Relaxed structures from a DFT study of B on C's site in SiC (F-43m); 3C polytype

They can include metastable forms, forms that only their symmetry keeps from distorting, and reference structures, such as a clean host or a free molecule. Many lattices were held, and may come from another functional. Learned potentials proposed many of the starting structures, and made any amorphous part.

A supercell with the defect (1 B, 107 C and 108 Si atoms, net moment 1 μB), relaxed in HSE06:
216
Lattice="0 13.0701 0 -13.0701 0 0 0 0 13.0701" pbc="T T T"
Si -8.714 -0.001 -0.001
Si 0 0.001 0.001
Si -10.893 2.177 0.001
Si -2.179 2.179 0.001
Si -13.069 4.357 0
Si -4.357 4.356 0.001
Si -2.176 6.537 0.001
Si -4.356 8.716 -0.001
Si -10.891 10.893 -0.001
Si -6.535 10.892 -0.001
Si -4.359 13.068 -0.001
C -11.982 1.09 1.09
C -7.626 1.087 1.088
C -3.269 1.088 1.088
C -9.804 3.266 1.088
C -5.451 3.266 1.086
C -1.09 3.269 1.09
C -11.971 5.447 1.08
C -7.636 5.447 1.078
C -3.268 5.448 1.089
C -9.802 7.627 1.086
C -5.448 7.627 1.085
C -1.084 7.629 1.083
C -11.979 9.806 1.087
C -7.624 9.804 1.088
C -3.267 9.813 1.079
C -9.803 11.981 1.089
C -5.447 11.98 1.088
C -1.089 11.984 1.089
Si -10.893 0.001 2.178
Si -2.179 0.002 2.18
Si -8.717 2.176 2.176
Si -4.364 2.175 2.174
Si -0.002 2.181 2.181
Si -10.892 4.357 2.177
Si -6.554 4.356 2.162
Si -2.178 4.364 2.181
Si -13.056 6.541 2.164
Si -8.717 6.536 2.174
Si -4.357 6.539 2.177
Si -10.889 8.717 2.175
Si -6.536 8.714 2.177
Si -2.175 8.727 2.163
Si -13.068 10.896 2.177
Si -8.713 10.893 2.176
Si -4.356 10.893 2.176
Si -6.537 13.068 2.176
C -5.482 5.449 3.235
C -1.06 5.449 3.24
C -3.262 7.651 3.237
C -9.804 1.088 3.267
C -5.45 1.087 3.267
C -1.092 1.093 3.27
C -11.98 3.268 3.268
C -7.631 3.264 3.264
C -3.271 3.264 3.259
C -9.804 5.446 3.266
C -11.974 7.63 3.262
C -7.63 7.628 3.264
C -9.802 9.806 3.266
C -5.446 9.803 3.266
C -1.085 9.808 3.263
C -11.981 11.984 3.267
C -7.625 11.98 3.267
C -3.268 11.982 3.268
Si -4.429 4.344 4.332
Si -6.547 6.531 4.347
Si -2.14 6.58 4.32
Si -4.348 8.713 4.347
Si -4.357 0.002 4.357
Si -0.001 0.002 4.358
Si -10.893 2.177 4.357
Si -6.551 2.166 4.356
Si -2.183 2.188 4.363
Si -8.717 4.354 4.354
Si -0.002 4.361 4.357
Si -10.893 6.537 4.355
Si -13.055 8.728 4.353
Si -8.717 8.715 4.354
Si -10.889 10.897 4.356
Si -6.534 10.892 4.355
Si -2.176 10.893 4.354
Si -8.717 13.067 4.356
C -11.977 1.085 5.447
C -7.634 1.08 5.446
C -3.269 1.092 5.448
C -5.478 3.245 5.446
C -9.804 3.266 5.447
C -11.98 5.447 5.447
C -7.629 5.444 5.445
B -3.221 5.417 5.406
C -9.803 7.625 5.445
C -5.451 7.623 5.437
C -1.058 7.652 5.44
C -11.971 9.813 5.445
C -7.625 9.803 5.443
C -3.266 9.801 5.444
C -9.801 11.98 5.446
C -5.445 11.98 5.446
C -1.09 11.982 5.446
C -1.074 3.258 5.45
Si -6.536 -0.001 6.535
Si -2.178 0.002 6.536
Si -13.063 2.173 6.542
Si -8.718 2.174 6.536
Si -4.358 2.182 6.537
Si -6.548 4.346 6.533
Si -10.893 4.356 6.536
Si -13.068 6.538 6.536
Si -8.716 6.534 6.534
Si -10.891 8.716 6.535
Si -6.542 8.716 6.537
Si -2.17 8.712 6.525
Si -13.068 10.893 6.534
Si -8.714 10.892 6.536
Si -4.354 10.891 6.532
Si -10.891 13.067 6.537
Si -2.148 4.341 6.601
Si -4.413 6.555 6.581
C -9.803 1.086 7.627
C -5.447 1.088 7.626
C -1.087 1.086 7.629
C -11.976 3.265 7.63
C -7.631 3.263 7.628
C -9.803 5.445 7.626
C -5.463 5.432 7.64
C -11.977 7.627 7.627
C -7.624 7.622 7.624
C -3.259 7.618 7.624
C -9.8 9.803 7.625
C -5.444 9.799 7.622
C -1.089 9.802 7.624
C -11.98 11.979 7.626
C -7.623 11.979 7.625
C -3.268 11.98 7.624
C -3.265 3.244 7.655
C -1.055 5.446 7.66
Si -4.356 -0.001 8.714
Si -10.89 2.175 8.717
Si -6.536 2.176 8.715
Si -2.177 2.166 8.729
Si -4.354 4.346 8.723
Si -13.053 4.355 8.732
Si -8.718 4.353 8.716
Si -10.89 6.535 8.716
Si -6.548 6.534 8.725
Si -2.169 6.529 8.722
Si -8.715 8.714 8.714
Si -4.359 8.715 8.717
Si 0.001 8.714 8.714
Si -10.891 10.891 8.714
Si -6.535 10.891 8.714
Si -2.176 10.892 8.711
Si -13.069 13.068 8.715
Si -8.713 13.068 8.714
C -11.98 1.087 9.805
C -7.625 1.087 9.803
C -3.268 1.08 9.812
C -9.803 3.265 9.806
C -5.449 3.264 9.808
C -1.085 3.264 9.809
C -11.969 5.446 9.815
C -7.63 5.442 9.808
C -3.267 5.444 9.805
C -9.8 7.625 9.803
C -5.446 7.621 9.802
C -1.087 7.627 9.807
C -11.98 9.803 9.803
C -7.623 9.801 9.801
C -3.266 9.801 9.802
C -9.802 11.979 9.803
C -5.446 11.979 9.802
C -1.089 11.979 9.803
Si -10.891 -0.001 10.892
Si -13.068 2.176 10.896
Si -8.713 2.175 10.893
Si -4.357 2.174 10.895
Si -10.888 4.356 10.897
Si -6.537 4.353 10.895
Si -2.176 4.354 10.895
Si -13.067 6.535 10.895
Si -8.715 6.536 10.893
Si -4.355 6.533 10.894
Si -10.89 8.715 10.891
Si -6.536 8.714 10.892
Si -2.176 8.713 10.894
Si -8.713 10.892 10.892
Si -4.358 10.892 10.891
Si 0.001 10.892 10.891
Si -6.536 13.068 10.892
Si -2.178 13.067 10.895
C -9.803 1.088 11.981
C -5.447 1.086 11.981
C -1.089 1.088 11.983
C -11.979 3.266 11.983
C -7.627 3.265 11.981
C -3.268 3.267 11.982
C -9.801 5.446 11.98
C -5.447 5.445 11.981
C -1.088 5.446 11.982
C -11.978 7.627 11.98
C -7.624 7.625 11.979
C -3.267 7.625 11.981
C -9.801 9.803 11.98
C -5.446 9.803 11.978
C -1.088 9.806 11.98
C -11.98 11.981 11.981
C -7.624 11.98 11.98
C -3.267 11.98 11.98
Si -6.538 2.175 13.069
Si -8.718 4.355 13.066
Si -10.888 6.537 13.066
Si -6.537 6.536 13.069
Si -13.067 8.716 13.067
Si -8.713 8.715 13.069
Si -2.178 10.896 13.067
